Relaxed structures from a DFT study of the aqueous equilibrium [VF(H2O)5]²⁺ ⇌ [VF(OH)(H2O)4]⁺ + H⁺

They can include metastable forms and fragments. Learned potentials proposed many of the starting structures.

A dissolved species (1 F, 10 H, 5 O and 1 V atoms, charge +2, triplet), relaxed in B3LYP-D4 in a continuum of water:
17
pbc="F F F"
V -0.406 0.27 -0.006
F -1.949 1.163 -0.323
O 1.429 -0.727 0.373
O -0.708 0.009 1.964
O -1.355 -1.547 -0.331
O 0.241 0.296 -1.91
O 0.578 2.048 0.406
H 0.25 2.866 -0.006
H -0.812 -2.298 -0.628
H 0.155 -0.479 -2.491
H 1.452 -1.368 1.104
H -1.007 -0.842 2.331
H 1.03 0.796 -2.185
H 1.547 2.066 0.327
H -2.158 -1.554 -0.879
H 1.874 -1.154 -0.378
H -0.159 0.454 2.633

A dissolved species (1 F, 12 H, 6 O and 1 V atoms, charge +2, triplet), relaxed in B3LYP-D4 in a continuum of water:
20
pbc="F F F"
V -0.044 0.285 0.014
F -0.325 2.109 0.104
O 1.604 0.89 -1.177
O 1.391 -1.312 0.275
O -1.133 0.529 -1.797
O 0.966 0.659 1.848
O -0.977 -1.614 -0.429
O -1.769 0.263 1.249
H 2.049 0.219 -1.721
H 1.418 1.637 -1.77
H 1.486 -1.925 -0.474
H 2.294 -1.035 0.506
H -0.926 -0.074 -2.531
H -1.063 1.428 -2.16
H 0.992 -0.058 2.505
H 0.627 1.439 2.317
H -0.905 -2.297 0.259
H -1.92 -1.57 -0.661
H -1.795 0.981 1.904
H -1.972 -0.553 1.737

A dissolved species (1 F, 10 H, 5 O and 1 V atoms, charge +2, triplet), relaxed in B3LYP-D4 in a continuum of water:
17
pbc="F F F"
V 0.113 0.341 0.134
F 0.307 1.955 0.933
O 2.067 -0.127 0.093
O -0.114 -1.528 -0.838
O -1.892 0.41 -0.007
O -0.02 -0.598 1.979
O 0.32 1.206 -1.739
H -0.985 -1.958 -0.789
H 2.689 0.254 -0.551
H -2.468 0.306 0.77
H -0.306 -0.07 2.744
H -0.048 0.733 -2.506
H -0.501 -1.442 2.029
H 2.561 -0.385 0.89
H 0.544 -2.216 -0.638
H -2.348 0.976 -0.654
H 0.08 2.142 -1.85

A dissolved species (1 F, 12 H, 6 O and 1 V atoms, charge +2, triplet), relaxed in B3LYP-D4 in a continuum of water:
20
pbc="F F F"
V -0.268 0.021 0.105
F -1.984 0.132 0.779
O -0.067 -1.443 1.632
O -1.02 1.501 -1.22
O 1.429 1.174 -0.574
O 1.322 -1.31 -0.513
O -1.216 -1.328 -1.234
O 0.097 1.383 1.693
H -0.649 -1.286 2.395
H 0.82 -1.597 1.999
H -0.626 1.557 -2.107
H -1.98 1.438 -1.356
H 1.333 2.139 -0.501
H 2.283 0.96 -0.162
H 1.117 -2.259 -0.462
H 1.682 -1.163 -1.404
H -2.117 -1.066 -1.489
H -0.758 -1.558 -2.06
H -0.413 1.19 2.498
H 1.016 1.515 1.982

A dissolved species (1 F, 10 H, 5 O and 1 V atoms, charge +2, triplet), relaxed in B3LYP-D4 in a continuum of water:
17
pbc="F F F"
V 0.077 0.27 0.117
F 0.339 1.887 0.899
O 2.077 -0.14 0.12
O -0.178 -1.574 -0.768
O -1.938 0.482 0.022
O -0.114 -0.634 1.973
O 0.321 1.072 -1.779
H -0.437 -2.354 -0.248
H 2.669 0.385 -0.447
H -2.471 0.466 0.836
H -0.381 -0.071 2.72
H -0.152 0.659 -2.521
H -0.645 -1.446 2.04
H 2.534 -0.279 0.967
H 0.432 -1.879 -1.462
H -2.345 1.123 -0.586
H 0.212 2.033 -1.884

A dissolved species (1 F, 10 H, 5 O and 1 V atoms, charge +2, triplet), relaxed in B3LYP-D4 in a continuum of water:
17
pbc="F F F"
V 0.128 0.27 0.116
F 0.299 1.901 0.896
O 2.132 -0.072 0.108
O -0.082 -1.58 -0.766
O -1.903 0.427 0.015
O 0.04 -0.674 1.959
O 0.286 1.103 -1.775
H -0.703 -1.718 -1.503
H 2.723 0.504 -0.407
H -2.427 0.371 0.833
H -0.116 -0.124 2.746
H -0.065 0.603 -2.532
H -0.535 -1.454 2.051
H 2.59 -0.301 0.935
H -0.062 -2.4 -0.245
H -2.302 1.121 -0.538
H -0.003 2.024 -1.895

A dissolved species with 12 outer waters (1 F, 34 H, 17 O and 1 V atoms, charge +2, triplet), relaxed in B3LYP-D4 in a continuum of water:
53
pbc="F F F"
V -0.18 1.111 0.214
F -0.722 2.759 0.865
O 1.779 1.533 0.581
O 0.452 -0.709 -0.448
O -2.091 0.6 -0.221
O -0.377 0.263 2.117
O 0.072 1.906 -1.668
H -0.149 -1.5 -0.478
H 2.436 1.455 -0.165
H -2.702 0.288 0.501
H -0.992 0.776 2.713
H -0.082 1.31 -2.445
H -0.76 -0.66 2.097
H 2.163 1.112 1.395
H 1.081 -0.782 -1.215
H -2.268 0.055 -1.036
H -0.396 2.765 -1.854
O -1.618 -2.099 2.015
H -1.523 -2.476 1.112
H -1.432 -2.822 2.661
O -2.303 1.465 3.542
H -2.96 0.905 3.07
H -2.363 1.199 4.472
O -0.186 0.09 -3.668
H 0.688 -0.316 -3.454
H -0.147 0.359 -4.598
O -1.137 4.257 -2.122
H -1.455 4.372 -3.032
H -1.93 4.354 -1.571
O -1.296 -2.738 -0.653
H -1.806 -2.268 -1.356
H -0.979 -3.565 -1.045
O -1.113 -4.016 3.909
H -0.177 -4.268 3.952
H -1.583 -4.854 3.768
O 3.503 1.308 -1.459
H 3.564 2.122 -1.982
H 4.426 1.113 -1.148
O -3.589 -0.275 1.827
H -3.034 -1.08 1.989
H -4.498 -0.583 1.693
O -2.363 -0.941 -2.394
H -3.166 -0.949 -2.936
H -1.629 -0.623 -2.976
O 2.129 -0.763 -2.532
H 2.732 -0.03 -2.245
H 2.687 -1.541 -2.682
O 2.297 0.322 2.922
H 2.718 -0.549 2.86
H 1.332 0.145 2.855
O 5.96 0.655 -0.526
H 6.608 0.452 -1.22
H 6.378 1.356 0

A dissolved species (1 F, 9 H, 5 O and 1 V atoms, charge +1, triplet), relaxed in B3LYP-D4 in a continuum of water:
16
pbc="F F F"
V -0.172 0.18 0.345
F -0.546 -0.168 2.124
O 0.602 -1.808 0.124
O 1.784 0.764 0.882
O -0.786 1.901 0.102
O 0.502 0.179 -1.693
O -2.035 -0.612 -0.269
H -2.594 -0.967 0.442
H 1.313 -2.076 0.73
H 0.596 -0.692 -2.113
H 2.241 1.365 0.27
H -0.141 2.609 0.262
H -0.015 0.724 -2.309
H 1.893 1.153 1.766
H -2.607 -0.01 -0.775
H -0.035 -2.541 0.112

A dissolved species (1 F, 7 H, 4 O and 1 V atoms, charge +1, triplet), relaxed in B3LYP-D4 in a continuum of water:
13
pbc="F F F"
V 0.012 0.15 0.29
F -0.333 0.376 2.07
O 2.089 0.157 0.626
O 0.14 1.65 -0.729
O -2.049 -0.095 -0.056
O 0.245 -1.623 -0.597
H 2.606 0.822 0.141
H 2.383 0.214 1.551
H -0.689 1.985 -1.113
H -2.403 0.226 -0.903
H -2.647 0.249 0.629
H -0.459 -2.104 -1.067
H 1.105 -2.006 -0.841

A dissolved species (1 F, 9 H, 5 O and 1 V atoms, charge +1, triplet), relaxed in B3LYP-D4 in a continuum of water:
16
pbc="F F F"
V -0.223 0.221 0.424
F -0.273 -0.231 2.222
O 0.421 -1.847 0.151
O 1.75 0.941 0.673
O -0.941 1.919 0.399
O 0.234 0.166 -1.63
O -2.171 -0.528 0.087
H -2.793 0.066 -0.364
H 1.153 -2.011 -0.465
H -0.495 -0.015 -2.246
H 2.089 0.908 1.583
H -0.308 2.654 0.432
H 0.712 0.931 -1.992
H 2.438 0.53 0.122
H -2.241 -1.386 -0.364
H 0.648 -2.318 0.969

A dissolved species with 12 outer waters (1 F, 33 H, 17 O and 1 V atoms, charge +1, triplet), relaxed in B3LYP-D4 in a continuum of water:
52
pbc="F F F"
V 0.135 -0.098 0.971
F -0.395 -0.178 2.773
O 1.47 -1.632 1.204
O 1.675 1.196 1.546
O -0.996 1.319 0.389
O 0.865 -0.163 -1.063
O -1.339 -1.515 0.527
H -2.191 -1.381 1.027
H 2.446 -1.458 1.09
H 0.915 -1.079 -1.462
H 2.323 1.411 0.84
H -0.605 2.216 0.366
H 0.243 0.319 -1.653
H 1.378 2.05 1.973
H -1.593 -1.625 -0.422
H 1.284 -2.539 0.83
O -1.423 0.934 -2.205
H -1.447 1.189 -1.241
H -1.653 1.724 -2.715
O -1.404 2.074 3.865
H -2.171 2.15 3.26
H -1.012 1.214 3.594
O 1.917 -3.116 -4.565
H 1.505 -3.828 -5.081
H 1.956 -2.364 -5.176
O -3.592 -1.048 1.92
H -4.399 -1.346 1.474
H -3.617 -0.06 1.876
O -3.255 1.659 1.756
H -3.875 2.22 1.266
H -2.446 1.564 1.174
O 1.06 -4.002 0.056
H 0.869 -3.608 -0.833
H 0.237 -4.436 0.327
O 4.069 -1.131 0.774
H 4.545 -0.872 1.578
H 3.978 -0.303 0.249
O 0.644 -2.571 -2.197
H 1.064 -2.758 -3.071
H -0.315 -2.423 -2.359
O 3.283 1.082 -0.666
H 3.667 1.68 -1.324
H 2.48 0.683 -1.071
O 0.722 3.419 2.684
H 0.37 3.803 1.852
H -0.067 3.032 3.136
O -1.957 -1.712 -2.135
H -1.923 -0.744 -2.327
H -2.824 -2.027 -2.431
O -0.186 4.064 0.133
H -0.918 4.683 -0.018
H 0.502 4.331 -0.497
